Relaxed surfaces of SeS2Zn3 (Cmc21)

Miller indices refer to the conventional cell with roughly a = 11.6 Å, b = 6.7 Å, c = 6.3 Å. A slab's termination, or an adsorbate's site, needn't be the most stable one. Unless it was free, the lattice is the bulk crystal's, which may come from another functional.

A (110) slab (8 S, 4 Se and 12 Zn atoms), relaxed in r2SCAN+rVV10:
24
Lattice="6.3279 0 0 0 6.6747 0 0 0 23.576" pbc="T T F"
Se 3.158 3.785 6.787
S 0.006 6.196 6.869
Zn 2.144 5.819 7.434
Zn 5.373 4.253 7.463
Zn 5.554 0.589 8.749
S 3.206 0.563 8.885
S 0.035 2.777 8.923
Zn 2.394 2.767 8.853
S 3.206 3.86 10.784
Se 0.048 6.113 10.778
Zn 2.495 6.086 10.794
Zn 5.546 3.81 10.867
Zn 2.382 2.865 12.709
Se 3.212 0.562 12.798
Zn 5.659 0.589 12.782
S 0.042 2.815 12.792
S 3.199 3.898 14.653
Zn 5.558 3.908 14.723
S 0.042 6.111 14.691
Zn 2.39 6.086 14.827
Zn 5.308 0.856 16.142
Zn 2.209 2.422 16.113
S 3.17 0.478 16.707
Se 6.322 2.89 16.789

A (100) slab (8 S, 4 Se and 12 Zn atoms), relaxed in r2SCAN+rVV10 with the first 8 atoms held:
24
Lattice="6.3279 0 0 0 6.6719 0 0 0 23.5535" pbc="T T F"
S 3.16 1.098 10.802
Zn 5.492 1.076 10.757
Zn 2.328 5.596 10.757
S 6.324 5.574 10.802
Zn 2.437 2.141 12.751
Se -0.001 2.203 12.751
Se 3.163 4.469 12.751
Zn 5.601 4.531 12.751
Se 3.109 1.26 6.787
Se 6.273 5.412 6.787
Zn 5.339 0.816 7.417
Zn 2.175 5.856 7.417
S 0.003 2.232 8.92
Zn 2.365 2.228 8.886
S 3.167 4.44 8.92
Zn 5.529 4.444 8.886
S 3.162 1.094 14.712
S 6.326 5.578 14.712
Zn 5.517 1.1 14.808
Zn 2.353 5.571 14.808
Zn 2.103 2.577 16.113
Zn 5.267 4.095 16.113
S 6.298 2.183 16.684
S 3.134 4.489 16.684

A (010) slab (16 S, 8 Se and 24 Zn atoms), relaxed in r2SCAN+rVV10:
48
Lattice="6.3279 0 0 0 11.5626 0 0 0 25.1326" pbc="T T F"
Se 3.092 5.781 6.787
S 3.109 1.945 6.852
S 3.109 9.618 6.852
Zn 5.205 1.994 7.518
Zn 5.205 9.568 7.518
Zn 5.273 5.781 7.579
Zn 2.551 0 7.935
Zn 2.435 3.807 8.031
Zn 2.435 7.755 8.031
Se 0.065 0 8.098
S 0.038 3.852 8.15
S 0.038 7.711 8.15
Se 3.208 0 10.333
S 3.204 3.835 10.282
S 3.204 7.728 10.282
Zn 5.538 3.794 10.363
Zn 5.538 7.768 10.363
Zn 5.644 0 10.458
Zn 2.499 5.781 11.325
S 0.052 1.95 11.489
Zn 2.391 1.998 11.457
Se 0.06 5.781 11.47
S 0.052 9.613 11.489
Zn 2.391 9.564 11.457
S 3.216 1.95 13.644
S 3.216 9.613 13.644
Zn 5.555 1.998 13.676
Se 3.224 5.781 13.662
Zn 5.555 9.564 13.676
Zn 5.663 5.781 13.807
Zn 2.48 0 14.675
Se 0.044 0 14.8
Zn 2.374 3.794 14.77
Zn 2.374 7.768 14.77
S 0.04 3.835 14.851
S 0.04 7.728 14.851
Se 3.229 0 17.035
S 3.202 3.852 16.982
S 3.202 7.711 16.982
Zn 5.599 3.807 17.102
Zn 5.599 7.755 17.102
Zn 5.715 0 17.197
Zn 2.041 1.994 17.615
Zn 2.109 5.781 17.553
Zn 2.041 9.568 17.615
S 6.273 1.945 18.28
Se 6.256 5.781 18.346
S 6.273 9.618 18.28

A (310) slab (16 S, 8 Se and 24 Zn atoms), relaxed in r2SCAN+rVV10:
48
Lattice="6.3279 0 0 0 11.5577 0 0 0 25.1474" pbc="T T F"
Se 6.237 10.577 6.754
S 6.272 2.913 6.859
S 6.287 6.739 6.899
Zn 2.039 2.969 7.523
Zn 2.096 10.519 7.508
Zn 2.051 6.735 7.597
Zn 5.718 1.012 8.033
Zn 5.595 4.819 7.951
Zn 5.6 8.619 8.037
Se 3.222 0.981 8.136
S 3.208 4.833 8.12
S 3.202 8.631 8.156
S 0.04 0.961 10.318
Se 0.044 4.796 10.313
S 0.04 8.691 10.288
Zn 2.484 4.754 10.369
Zn 2.374 8.725 10.367
Zn 2.371 0.962 10.458
Zn 5.552 10.596 11.333
Zn 5.557 2.816 11.466
S 3.217 2.865 11.496
Se 3.225 6.762 11.516
Zn 5.669 6.816 11.47
S 3.217 10.594 11.453
Se 0.061 10.57 13.632
S 0.053 2.909 13.652
Zn 2.393 2.958 13.681
S 0.053 6.738 13.694
Zn 2.506 10.516 13.677
Zn 2.388 6.736 13.815
Zn 5.535 4.812 14.689
Se 3.208 0.978 14.834
Zn 5.648 1.02 14.779
S 3.204 4.813 14.829
Zn 5.538 8.607 14.781
S 3.204 8.641 14.86
S 0.044 0.941 17.027
Se 0.058 4.793 17.011
S 0.038 8.701 16.992
Zn 2.554 4.762 17.115
Zn 2.436 8.712 17.11
Zn 2.431 0.955 17.196
Zn 5.203 2.805 17.624
Zn 5.26 6.812 17.639
Zn 5.215 10.597 17.55
S 3.123 10.592 18.249
S 3.108 2.861 18.289
Se 3.073 6.755 18.393

A (100) slab (8 S, 4 Se and 12 Zn atoms), relaxed in r2SCAN+rVV10:
24
Lattice="6.3279 0 0 0 6.6719 0 0 0 23.7109" pbc="T T F"
S 6.324 2.145 6.899
S 3.16 4.527 6.899
Zn 2.116 2.617 7.425
Zn 5.28 4.055 7.425
Zn 5.664 1.199 8.889
Zn 2.5 5.472 8.889
Se 3.214 1.138 8.973
Se 0.05 5.534 8.973
S 0.047 2.225 10.887
S 3.211 4.447 10.887
Zn 2.384 2.263 10.99
Zn 5.548 4.409 10.99
Zn 5.548 1.073 12.721
Zn 2.384 5.599 12.721
S 3.211 1.111 12.824
S 0.047 5.561 12.824
Se 0.05 2.198 14.738
Se 3.214 4.474 14.738
Zn 2.5 2.137 14.822
Zn 5.664 4.535 14.822
Zn 5.28 0.719 16.285
Zn 2.116 5.953 16.285
S 3.16 1.191 16.812
S 6.324 5.481 16.812

A (001) slab (8 S, 4 Se and 12 Zn atoms), relaxed in r2SCAN+rVV10 with the first 6 atoms held:
24
Lattice="6.6719 0 0 3.3359 5.7813 0 0 0 26.5959" pbc="T T F"
Zn 4.412 1.995 13.298
Zn 7.747 3.787 13.298
Zn 1.195 0 13.407
Se 5.539 0 14.134
S 2.238 1.949 14.13
S 5.574 3.832 14.13
Zn 1.17 0.003 7.732
Zn 4.422 1.978 7.682
Se 8.802 5.63 7.733
S 2.172 2.027 7.825
S 5.672 3.848 7.824
Zn 2.248 2.016 10.101
Zn 5.622 3.788 10.099
Zn 8.804 5.763 10.129
Se 1.12 0.002 11.017
S 4.442 1.94 11.008
S 7.775 3.843 11.03
Zn 2.239 1.965 16.412
Zn 5.595 3.781 16.376
Zn 5.519 0.014 16.508
S 4.49 1.961 17.439
S 7.754 3.811 17.392
Se 1.139 0.018 17.561
Zn 6.642 1.997 18.248

A (110) slab (12 S, 6 Se and 18 Zn atoms), relaxed in r2SCAN+rVV10 with the first 18 atoms held:
36
Lattice="6.3279 0 0 0 6.6747 0 0 0 29.3549" pbc="T T F"
Zn 5.492 3.817 10.827
S 3.16 3.868 10.824
Se -0.001 6.109 10.807
Zn 2.328 2.857 12.749
Se 3.163 0.566 12.769
Zn 5.601 0.597 12.823
S 6.324 2.807 12.752
Zn 5.492 3.933 14.612
S 3.16 3.904 14.654
Zn 2.328 6.077 14.743
S 6.324 6.105 14.701
Zn 2.437 2.737 16.532
S 3.16 0.528 16.602
Zn 5.492 0.477 16.606
Se -0.001 2.768 16.586
Se 3.163 3.901 18.548
S 6.324 6.141 18.531
Zn 2.328 6.192 18.528
Se 3.113 3.786 6.808
S 6.29 6.203 6.88
Zn 2.102 5.826 7.437
Zn 5.333 4.256 7.46
Zn 5.516 0.581 8.773
S 3.164 0.571 8.89
Zn 2.361 2.779 8.885
S 6.325 2.774 8.91
Zn 2.439 6.08 10.778
Zn 5.603 3.929 18.577
S 3.161 0.561 20.444
Zn 5.525 0.556 20.47
S 0 2.764 20.465
Zn 2.352 2.753 20.582
Zn 5.266 4.183 21.918
Zn 2.169 5.753 21.895
S 3.126 3.806 22.475
Se 6.277 6.223 22.547

A (100) slab (12 S, 6 Se and 18 Zn atoms), relaxed in r2SCAN+rVV10 with the first 18 atoms held:
36
Lattice="6.3279 0 0 0 6.6719 0 0 0 29.3348" pbc="T T F"
S 3.16 1.098 10.802
S 6.324 5.574 10.802
Zn 2.437 2.141 12.751
Se -0.001 2.203 12.751
Se 3.163 4.469 12.751
Zn 5.601 4.531 12.751
S 3.16 1.098 14.7
Zn 5.492 1.076 14.746
Zn 2.328 5.596 14.746
S 6.324 5.574 14.7
Zn 2.328 2.26 16.538
Zn 5.492 4.412 16.538
S 6.324 2.238 16.584
S 3.16 4.434 16.584
Se 3.163 1.133 18.533
Zn 5.601 1.195 18.533
Se -0.001 5.539 18.533
Zn 2.437 5.477 18.533
Se 3.104 1.261 6.797
Se 6.268 5.411 6.797
Zn 5.333 0.813 7.431
Zn 2.169 5.858 7.431
Zn 2.358 2.232 8.894
S 6.324 2.228 8.939
S 3.16 4.443 8.939
Zn 5.522 4.44 8.894
Zn 5.491 1.076 10.784
Zn 2.327 5.596 10.784
S 6.324 2.241 20.494
S 3.16 4.431 20.494
Zn 2.351 2.237 20.589
Zn 5.515 4.435 20.589
Zn 5.265 0.758 21.895
Zn 2.101 5.914 21.895
S 3.132 1.154 22.465
S 6.296 5.518 22.465

A (010) slab (24 S, 12 Se and 36 Zn atoms), relaxed in r2SCAN+rVV10 with the first 24 atoms held:
72
Lattice="6.3279 0 0 0 11.5626 0 0 0 31.8045" pbc="T T F"
Zn 5.492 1.995 13.642
Zn 5.492 9.568 13.642
S 3.16 1.949 13.664
Se 3.163 5.781 13.699
S 3.16 9.614 13.664
Zn 5.601 5.781 13.761
Zn 2.437 0 14.707
Se -0.001 0 14.769
Zn 2.328 3.787 14.827
S 6.324 3.832 14.804
S 6.324 7.73 14.804
Zn 2.328 7.776 14.827
Se 3.163 0 17.035
S 3.16 3.832 17
Zn 5.492 3.787 16.978
S 3.16 7.73 17
Zn 5.492 7.776 16.978
Zn 5.601 0 17.097
Zn 2.437 5.781 18.043
S 6.324 1.949 18.14
Se -0.001 5.781 18.105
S 6.324 9.614 18.14
Zn 2.328 1.995 18.163
Zn 2.328 9.568 18.163
Se 3.039 5.781 6.794
S 3.055 1.946 6.861
S 3.055 9.616 6.861
Zn 5.155 1.994 7.513
Zn 5.155 9.568 7.513
Zn 5.223 5.781 7.576
Zn 2.503 0 7.945
Zn 2.387 3.809 8.043
Zn 2.387 7.754 8.043
Se 0.015 0 8.085
S 6.316 3.851 8.143
S 6.316 7.712 8.143
Se 3.157 0 10.342
S 3.153 3.837 10.295
S 3.153 7.726 10.295
Zn 5.593 0 10.442
Zn 5.485 3.791 10.353
Zn 5.485 7.771 10.353
Se 0.017 5.781 11.447
Zn 2.463 5.781 11.358
S 0.007 1.947 11.472
Zn 2.35 1.999 11.475
S 0.007 9.616 11.472
Zn 2.35 9.564 11.475
S 3.171 1.947 20.332
Zn 5.514 1.999 20.329
S 3.171 9.616 20.332
Zn 5.514 9.564 20.329
Se 3.181 5.781 20.357
Zn 5.627 5.781 20.447
Zn 2.429 0 21.363
Se 6.321 0 21.463
Zn 2.321 3.791 21.452
S 6.317 3.837 21.51
S 6.317 7.726 21.51
Zn 2.321 7.771 21.452
Se 3.179 0 23.72
S 3.152 3.851 23.661
S 3.152 7.712 23.661
Zn 5.55 3.809 23.762
Zn 5.55 7.754 23.762
Zn 5.667 0 23.859
Zn 2.059 5.781 24.228
Zn 1.991 1.994 24.292
Zn 1.991 9.568 24.292
S 6.219 1.946 24.943
S 6.219 9.616 24.943
Se 6.203 5.781 25.01

A (310) slab (24 S, 12 Se and 36 Zn atoms), relaxed in r2SCAN+rVV10 with the first 24 atoms held:
72
Lattice="6.3279 0 0 0 11.5577 0 0 0 31.8221" pbc="T T F"
Zn 2.328 2.952 13.646
Zn 2.437 10.52 13.645
S 6.324 2.91 13.674
S 6.324 6.74 13.712
Se -0.001 10.573 13.676
Zn 2.328 6.737 13.763
Zn 5.492 4.814 14.722
Se 3.163 0.978 14.809
Zn 5.601 1.031 14.84
S 3.16 4.811 14.773
S 3.16 8.641 14.811
Zn 5.492 8.599 14.839
S 6.324 0.96 17.05
Zn 2.437 4.739 16.982
Se -0.001 4.793 17.013
Zn 2.328 8.729 16.983
S 6.324 8.687 17.012
Zn 2.328 0.956 17.1
S 3.16 2.861 18.148
Se 3.163 6.755 18.146
S 3.16 10.588 18.11
Zn 5.492 10.592 18.059
Zn 5.492 2.819 18.176
Zn 5.601 6.809 18.177
Se 6.18 10.577 6.761
S 6.215 2.912 6.868
S 6.231 6.741 6.911
Zn 1.986 2.967 7.517
Zn 2.043 10.52 7.501
Zn 1.999 6.736 7.596
Zn 5.668 1.01 8.046
Zn 5.543 4.818 7.962
Se 3.171 0.98 8.124
S 3.155 4.831 8.111
S 3.149 8.633 8.148
Zn 5.548 8.623 8.051
S 6.318 0.958 10.331
Se 6.319 4.795 10.324
S 6.316 8.696 10.302
Zn 2.32 0.96 10.444
Zn 2.43 4.749 10.357
Zn 2.32 8.73 10.356
S 3.17 10.597 11.44
Zn 5.513 10.597 11.37
Zn 5.514 2.813 11.486
S 3.171 2.86 11.478
Se 3.181 6.762 11.487
Zn 5.629 6.818 11.488
S 0.007 2.911 20.344
Zn 2.35 2.958 20.336
Zn 2.465 10.51 20.335
Se 0.017 10.566 20.335
S 0.006 6.732 20.382
Zn 2.349 6.731 20.453
Zn 5.484 4.811 21.378
Se 3.155 0.976 21.498
Zn 5.594 1.022 21.465
S 3.154 4.813 21.491
S 3.153 8.632 21.52
Zn 5.484 8.598 21.466
S 6.319 0.94 23.711
Se 0.007 4.791 23.698
S 6.313 8.695 23.674
Zn 2.504 4.76 23.776
Zn 2.384 8.706 23.771
Zn 2.379 0.953 23.86
Zn 5.163 10.593 24.226
Zn 5.15 2.804 24.305
Zn 5.207 6.808 24.321
S 3.067 10.587 24.911
S 3.051 2.859 24.954
Se 3.016 6.751 25.061
